Relaxed point defects in CdBe3Se4 (Pna21)

Each is one defect in a periodic cell, named by the atoms that it adds and removes. Nearby atoms may have rearranged, and its site needn't be the most stable one. Unless it was free, the lattice is the bulk crystal's, which may come from another functional.

As in place of one Se atom (AsBe48Cd16Se63, charge +1), loosely relaxed in r2SCAN+rVV10:
128
Lattice="-6.562 0 6.2145 -6.562 0 -6.2145 0 -30.4039 0" pbc="T T T"
As -5.789 -3.44 -4.088
Se -6.249 -25.595 -3.978
Se -5.838 -22.081 -3.968
Se -5.853 -17.808 -3.996
Se -6.376 -14.198 -3.993
Se -6.168 -6.869 -3.977
Se -5.806 -29.178 -3.604
Se -9.163 -16.403 -3.622
Se -6.019 -10.451 -3.598
Be -3.673 -29.362 -3.085
Be -7.097 -27.42 -3.091
Cd -3.787 -25.602 -3.095
Be -7.074 -23.705 -3.126
Be -3.801 -21.863 -3.129
Cd -7.093 -19.94 -3.106
Be -3.853 -18.152 -3.108
Be -7.035 -16.153 -3.102
Cd -3.901 -14.173 -3.135
Be -7.212 -12.334 -3.108
Be -3.799 -10.301 -3.124
Be -7.231 -8.62 -3.107
Be -4.115 -6.771 -3.125
Be -7.077 -4.998 -3.108
Cd -6.92 -1.072 -3.096
Be -4.007 -2.497 -2.957
Se -10.005 -29.357 -0.864
Se -3.435 -29.364 -0.856
Se -7.166 -27.205 -0.868
Se -10.492 -18.391 -0.884
Se -3.93 -18.391 -0.884
Se -6.785 -16.233 -0.884
Se -7.315 -12.627 -0.89
Se -10.161 -10.415 -0.881
Se -3.602 -10.42 -0.892
Se -7.3 -8.352 -0.857
Se -10.577 -6.903 -0.882
Se -4.021 -6.903 -0.893
Se -6.863 -4.804 -0.857
Se -10.521 -2.566 -0.942
Se -7.1 -23.667 -0.843
Se -10.391 -21.929 -0.845
Se -3.828 -21.93 -0.845
Se -3.979 -2.521 -0.793
Se -10.391 -25.594 -0.48
Se -3.827 -25.596 -0.478
Se -7.138 -20.003 -0.487
Se -0.576 -20.004 -0.488
Se -10.558 -14.017 -0.509
Se -3.997 -14.019 -0.515
Se -7.217 -1.183 -0.498
Se -0.622 -1.206 -0.426
Be -12.638 -6.74 -0.056
Be -6.057 -6.711 -0.064
Cd -2.793 -4.753 -0.086
Cd -9.338 -4.738 -0.09
Be -12.491 -2.997 -0.068
Cd -12.478 -29.308 -0.011
Cd -5.922 -29.32 -0.01
Be -2.633 -27.451 0.017
Be -9.193 -27.444 0.018
Be -12.614 -25.477 0
Be -6.049 -25.475 0.001
Be -9.235 -23.676 -0.004
Be -2.673 -23.678 -0.003
Be -12.526 -21.895 -0.003
Be -5.964 -21.894 -0.003
Be -9.361 -20.098 -0.007
Be -2.799 -20.099 -0.007
Be -12.518 -18.125 0.001
Be -5.957 -18.124 0.002
Cd -9.259 -16.259 -0.023
Cd -2.697 -16.257 -0.026
Be -12.686 -14.291 0.004
Be -6.124 -14.291 0.005
Be -9.313 -12.27 -0.001
Be -2.751 -12.276 0
Cd -12.62 -10.527 0
Cd -6.061 -10.527 -0.001
Be -2.784 -8.567 -0.042
Be -9.342 -8.547 -0.031
Be -6.005 -2.943 0.001
Be -9.357 -0.898 -0.017
Be -2.749 -0.872 0.071
Se -2.525 -27.777 2.234
Se -9.067 -27.733 2.237
Se -6.236 -25.591 2.236
Se -9.107 -23.49 2.243
Se -2.548 -23.498 2.245
Se -5.839 -22.08 2.247
Se -9.556 -19.987 2.228
Se -2.995 -19.994 2.228
Se -5.854 -17.803 2.218
Se -6.379 -14.185 2.223
Se -9.236 -12.004 2.222
Se -2.68 -12.041 2.226
Se -2.776 -8.527 2.245
Se -5.994 -6.79 2.22
Se -5.881 -3.13 2.224
Se -9.558 -0.899 2.23
Se -9.339 -8.401 2.252
Se -2.886 -1.017 2.283
Se -10.126 -4.566 2.461
Se -5.797 -29.222 2.611
Se -9.166 -16.392 2.595
Se -6.039 -10.415 2.617
Se -2.706 -4.812 2.561
Be -3.655 -29.448 3.136
Be -7.062 -27.426 3.116
Cd -3.775 -25.624 3.117
Be -7.073 -23.706 3.089
Be -3.803 -21.868 3.086
Cd -7.092 -19.937 3.107
Be -3.854 -18.158 3.105
Be -7.037 -16.145 3.111
Cd -3.907 -14.198 3.088
Be -7.216 -12.312 3.106
Be -3.818 -10.347 3.099
Be -7.203 -8.536 3.114
Be -3.838 -6.761 3.082
Be -3.799 -2.876 3.073
Be -6.473 -4.942 3.164
Cd -7.114 -0.992 3.179
Se -7.166 -27.206 5.341
Se -6.784 -16.232 5.329
Se -7.315 -12.624 5.323
Se -7.305 -8.358 5.341
Se -6.862 -4.825 5.263
Se -7.101 -23.668 5.372

As in place of one Se atom (AsBe48Cd16Se63, atomic moments summing to 0.6 μB), loosely relaxed in r2SCAN+rVV10:
128
Lattice="-6.562 0 6.2145 -6.562 0 -6.2145 0 -30.4039 0" pbc="T T T"
Se -6.295 -25.559 -3.993
Se -5.876 -22.073 -3.971
Se -5.853 -17.802 -4
Se -6.353 -14.184 -3.991
Se -5.991 -6.737 -3.956
Se -5.899 -3.202 -4.005
Se -9.159 -16.399 -3.622
Se -5.977 -10.406 -3.598
Se -9.254 -4.805 -3.603
As -5.806 -29.099 -3.544
Cd -7.079 -0.999 -3.241
Be -7.128 -27.392 -3.111
Cd -3.83 -25.671 -3.105
Be -7.12 -23.7 -3.131
Be -3.832 -21.883 -3.136
Cd -7.11 -19.927 -3.112
Be -3.852 -18.157 -3.111
Be -7.027 -16.135 -3.104
Cd -3.875 -14.16 -3.135
Be -7.166 -12.287 -3.109
Be -3.751 -10.3 -3.118
Be -7.135 -8.501 -3.115
Be -3.852 -6.711 -3.117
Be -7.031 -4.908 -3.121
Be -3.869 -2.928 -3.121
Be -3.702 -29.523 -3.03
Se -10.116 -29.387 -0.865
Se -7.232 -27.217 -0.87
Se -10.42 -21.934 -0.85
Se -3.859 -21.933 -0.851
Se -10.494 -18.388 -0.884
Se -3.932 -18.389 -0.884
Se -6.774 -16.22 -0.884
Se -7.273 -12.598 -0.889
Se -10.117 -10.403 -0.882
Se -3.556 -10.403 -0.882
Se -7.257 -8.317 -0.864
Se -10.539 -6.891 -0.867
Se -3.977 -6.889 -0.867
Se -6.836 -4.8 -0.886
Se -10.543 -2.611 -0.897
Se -3.991 -2.609 -0.9
Se -3.451 -29.404 -0.833
Se -7.137 -23.671 -0.842
Se -7.24 -1.173 -0.582
Se -0.698 -1.249 -0.56
Se -10.433 -25.605 -0.483
Se -3.872 -25.613 -0.484
Se -7.153 -20 -0.492
Se -0.591 -20 -0.494
Se -10.53 -14.006 -0.513
Se -3.968 -14.006 -0.513
Cd -5.95 -29.349 -0.046
Be -9.269 -27.502 0.007
Be -2.666 -27.489 0.022
Be -12.66 -25.496 -0.014
Be -6.101 -25.505 -0.001
Be -9.275 -23.698 -0.006
Be -2.72 -23.7 -0.008
Be -12.557 -21.904 -0.008
Be -5.994 -21.906 -0.006
Be -9.378 -20.107 -0.011
Be -2.816 -20.108 -0.012
Be -12.524 -18.119 -0.004
Be -5.962 -18.119 -0.003
Cd -9.252 -16.247 -0.029
Cd -2.69 -16.247 -0.029
Be -12.662 -14.268 0.002
Be -6.1 -14.267 0.003
Be -9.275 -12.249 -0.003
Be -2.713 -12.249 -0.003
Cd -12.584 -10.468 -0.004
Cd -6.023 -10.465 -0.005
Be -9.298 -8.524 -0.029
Be -2.736 -8.523 -0.028
Be -12.579 -6.687 -0.029
Be -6.016 -6.68 -0.029
Cd -9.302 -4.745 -0.008
Cd -2.741 -4.74 -0.012
Be -12.546 -2.974 -0.016
Be -5.997 -2.941 -0.027
Be -2.807 -0.96 0.02
Be -9.381 -0.922 -0.017
Cd -12.611 -29.433 0.07
Se -9.154 -27.813 2.229
Se -2.584 -27.783 2.242
Se -6.306 -25.607 2.236
Se -9.158 -23.522 2.245
Se -2.598 -23.514 2.244
Se -5.877 -22.089 2.245
Se -9.573 -20.004 2.226
Se -3.014 -20.002 2.225
Se -5.854 -17.805 2.216
Se -6.353 -14.185 2.223
Se -9.196 -12.019 2.225
Se -2.634 -12.019 2.225
Se -5.898 -3.19 2.201
Se -9.609 -1.035 2.209
Se -3.048 -1.017 2.235
Se -9.272 -8.475 2.258
Se -2.71 -8.474 2.258
Se -5.99 -6.737 2.256
Se -5.88 -29.206 2.58
Se -9.159 -16.4 2.593
Se -5.976 -10.407 2.616
Se -9.25 -4.809 2.613
Cd -7.136 -1.049 3.045
Be -3.747 -29.471 3.117
Be -7.126 -27.46 3.128
Cd -3.836 -25.661 3.109
Be -7.119 -23.722 3.084
Be -3.836 -21.881 3.078
Cd -7.106 -19.936 3.1
Be -3.853 -18.155 3.103
Be -7.028 -16.137 3.11
Cd -3.875 -14.159 3.08
Be -7.166 -12.288 3.105
Be -3.751 -10.3 3.096
Be -7.135 -8.501 3.099
Be -3.853 -6.709 3.096
Be -7.024 -4.906 3.088
Be -3.866 -2.919 3.1
Se -6.774 -16.22 5.331
Se -7.273 -12.599 5.325
Se -6.834 -4.812 5.324
Se -7.199 -27.236 5.352
Se -7.143 -23.67 5.367
Se -7.257 -8.322 5.351

As in place of one Se atom (AsBe96Cd32Se127, charge -1), relaxed in r2SCAN+rVV10:
256
Lattice="13.1241 0 0 6.562 0 -12.429 0 30.4039 0" pbc="T T T"
Be 7.023 16.142 -12.422
Be 13.585 16.141 -12.422
Cd 10.375 25.679 -12.427
Cd 16.951 25.675 -12.424
Be 7.117 27.473 -12.417
Be 10.306 29.479 -12.424
Be 16.891 29.47 -12.416
Cd 7.169 1.056 -12.28
Se 10.591 2.599 -10.217
Se 17.11 2.617 -10.211
Se 6.818 4.83 -10.2
Se 13.402 4.814 -10.203
Se 10.522 6.869 -10.179
Se 17.093 6.898 -10.182
Se 7.255 8.333 -10.186
Se 13.809 8.32 -10.186
Se 10.114 10.398 -10.199
Se 16.671 10.405 -10.2
Se 7.269 12.599 -10.21
Se 13.829 12.598 -10.21
Se 6.771 16.218 -10.201
Se 13.334 16.217 -10.201
Se 10.491 18.386 -10.201
Se 17.053 18.387 -10.201
Se 10.414 21.931 -10.167
Se 16.975 21.933 -10.166
Se 7.136 23.67 -10.169
Se 13.695 23.671 -10.166
Se 7.187 27.235 -10.192
Se 13.774 27.212 -10.209
Se 10.077 29.379 -10.206
Se 16.641 29.374 -10.199
Se 13.828 1.192 -9.834
As 7.291 1.254 -9.761
Se 10.529 14.004 -9.833
Se 17.091 14.006 -9.833
Se 7.151 20.001 -9.809
Se 13.713 19.999 -9.809
Se 10.427 25.601 -9.81
Se 16.996 25.603 -9.808
Be 6.016 6.693 -9.351
Cd 12.538 29.36 -9.351
Cd 6.039 29.492 -9.372
Be 9.379 0.936 -9.315
Be 15.968 0.925 -9.329
Be 6.01 2.941 -9.323
Be 12.575 2.956 -9.331
Cd 9.28 4.684 -9.338
Cd 15.871 4.732 -9.326
Be 12.568 6.677 -9.347
Be 9.299 8.509 -9.345
Be 15.853 8.519 -9.346
Cd 6.015 10.467 -9.321
Cd 12.581 10.461 -9.321
Be 9.273 12.242 -9.325
Be 15.833 12.248 -9.324
Be 6.102 14.266 -9.316
Be 12.663 14.265 -9.315
Cd 9.249 16.245 -9.345
Cd 15.811 16.247 -9.345
Be 5.962 18.122 -9.323
Be 12.524 18.12 -9.323
Be 9.38 20.108 -9.328
Be 15.942 20.11 -9.328
Be 5.993 21.915 -9.33
Be 12.554 21.911 -9.33
Be 9.274 23.705 -9.326
Be 15.838 23.709 -9.327
Be 6.104 25.513 -9.331
Be 12.656 25.506 -9.328
Be 9.226 27.501 -9.337
Be 15.808 27.5 -9.33
Se 9.675 1.013 -7.074
Se 16.214 1.018 -7.098
Se 5.901 3.219 -7.08
Se 12.493 3.192 -7.098
Se 5.993 6.744 -7.06
Se 12.555 6.737 -7.06
Se 9.274 8.472 -7.057
Se 15.836 8.476 -7.059
Se 9.194 12.019 -7.097
Se 15.756 12.021 -7.096
Se 6.35 14.191 -7.091
Se 12.911 14.19 -7.091
Se 5.855 17.81 -7.104
Se 12.418 17.81 -7.104
Se 9.571 20.004 -7.087
Se 16.131 20.005 -7.088
Se 5.869 22.089 -7.079
Se 12.431 22.087 -7.08
Se 9.15 23.518 -7.074
Se 15.715 23.521 -7.076
Se 6.294 25.6 -7.088
Se 12.849 25.6 -7.085
Se 9.131 27.807 -7.109
Se 15.698 27.796 -7.107
Se 9.261 4.793 -6.711
Se 15.821 4.807 -6.705
Se 5.977 10.412 -6.702
Se 12.54 10.409 -6.703
Se 9.158 16.403 -6.726
Se 15.72 16.404 -6.726
Se 5.86 29.172 -6.73
Se 12.449 29.2 -6.725
Cd 7.151 1.026 -6.348
Cd 13.735 1.044 -6.247
Be 3.892 2.922 -6.203
Be 10.463 2.908 -6.207
Be 7.028 4.907 -6.211
Be 13.597 4.907 -6.216
Be 3.855 6.702 -6.219
Be 10.412 6.692 -6.225
Be 7.132 8.497 -6.222
Be 13.696 8.496 -6.222
Be 3.746 10.298 -6.22
Be 10.309 10.295 -6.222
Be 7.162 12.287 -6.215
Be 13.725 12.286 -6.215
Cd 3.871 14.16 -6.236
Cd 10.432 14.158 -6.237
Be 7.023 16.142 -6.207
Be 13.585 16.141 -6.207
Be 3.85 18.161 -6.216
Be 10.413 18.159 -6.216
Cd 7.1 19.946 -6.214
Cd 13.662 19.947 -6.214
Be 3.826 21.891 -6.238
Be 10.388 21.89 -6.237
Be 7.107 23.729 -6.237
Be 13.671 23.727 -6.239
Cd 3.827 25.677 -6.215
Cd 10.373 25.683 -6.219
Be 7.127 27.456 -6.209
Be 13.7 27.451 -6.214
Be 3.749 29.466 -6.201
Be 10.314 29.471 -6.198
Se 3.99 2.609 -3.987
Se 10.558 2.608 -3.987
Se 6.837 4.813 -3.975
Se 13.395 4.808 -3.98
Se 3.974 6.885 -3.967
Se 10.534 6.889 -3.972
Se 7.253 8.32 -3.97
Se 13.82 8.32 -3.972
Se 3.551 10.399 -3.983
Se 10.113 10.401 -3.985
Se 7.267 12.597 -3.994
Se 13.829 12.596 -3.994
Se 6.772 16.217 -3.986
Se 13.335 16.217 -3.987
Se 3.928 18.388 -3.986
Se 10.491 18.387 -3.987
Se 3.853 21.935 -3.952
Se 10.415 21.933 -3.951
Se 7.133 23.671 -3.95
Se 13.696 23.672 -3.953
Se 7.212 27.215 -3.979
Se 13.768 27.218 -3.985
Se 3.484 29.387 -3.981
Se 10.06 29.382 -3.981
Se 7.257 1.206 -3.682
Se 13.816 1.203 -3.627
Se 3.967 14.004 -3.618
Se 10.53 14.004 -3.619
Se 7.152 19.999 -3.595
Se 13.714 19.999 -3.595
Se 3.871 25.604 -3.596
Se 10.434 25.603 -3.596
Cd 5.976 29.384 -3.161
Be 2.82 0.936 -3.087
Be 9.375 0.934 -3.107
Be 6.006 2.945 -3.117
Be 12.559 2.953 -3.094
Cd 2.737 4.731 -3.098
Cd 9.305 4.734 -3.105
Be 6.015 6.681 -3.123
Be 12.577 6.682 -3.131
Be 2.738 8.512 -3.127
Be 9.297 8.515 -3.13
Cd 6.019 10.459 -3.108
Cd 12.582 10.457 -3.109
Be 2.71 12.244 -3.109
Be 9.273 12.245 -3.11
Be 6.101 14.265 -3.101
Be 12.663 14.265 -3.101
Cd 2.688 16.246 -3.13
Cd 9.25 16.245 -3.13
Be 5.962 18.121 -3.109
Be 12.524 18.121 -3.109
Be 2.818 20.111 -3.114
Be 9.38 20.11 -3.113
Be 5.993 21.911 -3.114
Be 12.556 21.912 -3.114
Be 2.712 23.708 -3.11
Be 9.275 23.707 -3.112
Be 6.098 25.506 -3.106
Be 12.66 25.504 -3.107
Be 2.674 27.493 -3.102
Be 9.24 27.491 -3.099
Cd 12.54 29.376 -3.122
Se 3.059 1.013 -0.882
Se 9.637 1.015 -0.885
Se 5.93 3.183 -0.889
Se 12.49 3.171 -0.886
Se 2.632 12.018 -0.882
Se 9.194 12.021 -0.882
Se 6.349 14.191 -0.877
Se 12.912 14.191 -0.877
Se 5.856 17.81 -0.89
Se 12.417 17.81 -0.89
Se 3.008 20.004 -0.874
Se 9.569 20.005 -0.873
Se 5.87 22.089 -0.865
Se 12.43 22.09 -0.865
Se 2.589 23.518 -0.861
Se 9.152 23.521 -0.862
Se 6.287 25.6 -0.867
Se 12.855 25.607 -0.869
Se 2.567 27.801 -0.887
Se 9.142 27.798 -0.883
Se 5.993 6.733 -0.839
Se 12.555 6.734 -0.849
Se 2.71 8.472 -0.841
Se 9.275 8.476 -0.844
Se 2.7 4.793 -0.482
Se 9.271 4.804 -0.491
Se 5.978 10.408 -0.488
Se 12.54 10.409 -0.49
Se 2.596 16.403 -0.512
Se 9.158 16.404 -0.512
Se 5.878 29.204 -0.536
Se 12.452 29.225 -0.531
Cd 7.16 1.034 -0.025
Be 3.897 2.895 -0.004
Be 10.466 2.91 0
Be 0.458 4.891 -0.003
Be 7.042 4.899 -0.01
Be 3.849 6.692 0
Be 10.418 6.702 -0.004
Be 0.568 8.493 -0.008
Be 7.134 8.494 -0.007
Be 3.747 10.295 -0.006
Be 10.309 10.298 -0.007
Be 0.6 12.286 -0.002
Be 7.162 12.286 -0.002
Cd 3.87 14.158 -0.023
Cd 10.433 14.16 -0.023
Be 3.851 18.16 -0.002
Be 10.413 18.161 -0.002
Cd 0.538 19.948 0
Cd 7.1 19.948 0
Be 3.826 21.889 -0.024
Be 10.387 21.891 -0.023
Be 0.545 23.732 -0.024
Be 7.11 23.728 -0.022
Be 7.133 27.46 -0.007
